Relaxed surfaces of Ni2SnSb (P-6m2)

Miller indices refer to the conventional cell with roughly a = 3.9 Å, c = 5.0 Å. A slab's termination, or an adsorbate's site, needn't be the most stable one. Unless it was free, the lattice is the bulk crystal's, which may come from another functional.

A (11-22) slab with CO added as an adsorbate (1 C, 10 Ni, 1 O, 5 Sb and 5 Sn atoms), relaxed in RPBE with the first 11 atoms held:
22
Lattice="6.5331 0 0 0 6.9532 0 0 0 22.1801" pbc="T T F"
Sb 2.056 2.373 6.379
Sn 4.989 1.211 6.693
Ni 6.292 3.31 7.507
Ni 2.945 6.883 7.512
Ni 0.706 1.001 7.964
Sn 4.051 4.483 8.189
Sb 0.778 5.51 8.231
Ni 1.879 3.279 8.931
Ni 5.083 6.789 9.108
Sn 2.833 1.019 9.84
Sb 6.1 2.291 9.84
Ni 0.561 6.743 10.569
Ni 3.844 3.252 10.799
Sn 1.612 4.448 11.392
Sb 4.861 5.517 11.393
Ni 4.938 1.025 11.708
Ni 2.69 6.848 12.124
Ni 5.839 3.375 12.527
Sn 0.56 0.948 13.052
Sb 3.447 2.275 13.279
C 6.221 4.005 14.134
O 6.452 4.43 15.189

A (11-22) slab with CO added as an adsorbate (1 C, 10 Ni, 1 O, 5 Sb and 5 Sn atoms), relaxed in RPBE with the first 11 atoms held:
22
Lattice="6.5331 0 0 0 6.9532 0 0 0 22.1801" pbc="T T F"
Sb 2.056 2.373 6.379
Sn 4.989 1.211 6.693
Ni 6.292 3.31 7.507
Ni 2.945 6.883 7.512
Ni 0.706 1.001 7.964
Sn 4.051 4.483 8.189
Sb 0.778 5.51 8.231
Ni 1.879 3.279 8.931
Ni 5.083 6.789 9.108
Sn 2.833 1.019 9.84
Sb 6.1 2.291 9.84
Ni 0.631 6.788 10.523
Ni 3.829 3.331 10.651
Sn 1.58 4.427 11.393
Sb 4.939 5.716 11.435
Ni 5.876 3.368 12.153
Ni 2.551 6.745 12.301
Ni 4.389 1.307 12.509
Sn 0.481 1.19 12.867
Sb 3.707 3.615 13.428
C 3.437 0.41 13.857
O 3.479 0.254 15.028

A (11-22) slab (10 Ni, 5 Sb and 5 Sn atoms), relaxed in RPBE with the first 11 atoms held:
20
Lattice="6.5331 0 0 0 6.9532 0 0 0 22.1801" pbc="T T F"
Sb 2.056 2.373 6.379
Sn 4.989 1.211 6.693
Ni 6.292 3.31 7.507
Ni 2.945 6.883 7.512
Ni 0.706 1.001 7.964
Sn 4.051 4.483 8.189
Sb 0.778 5.51 8.231
Ni 1.879 3.279 8.931
Ni 5.083 6.789 9.108
Sn 2.833 1.019 9.84
Sb 6.1 2.291 9.84
Ni 0.587 6.786 10.572
Ni 3.791 3.279 10.75
Sb 4.895 5.51 11.448
Sn 1.623 4.485 11.491
Ni 4.968 1 11.725
Ni 5.913 3.311 12.171
Ni 2.729 6.885 12.169
Sn 0.69 1.218 12.979
Sb 3.618 2.378 13.305
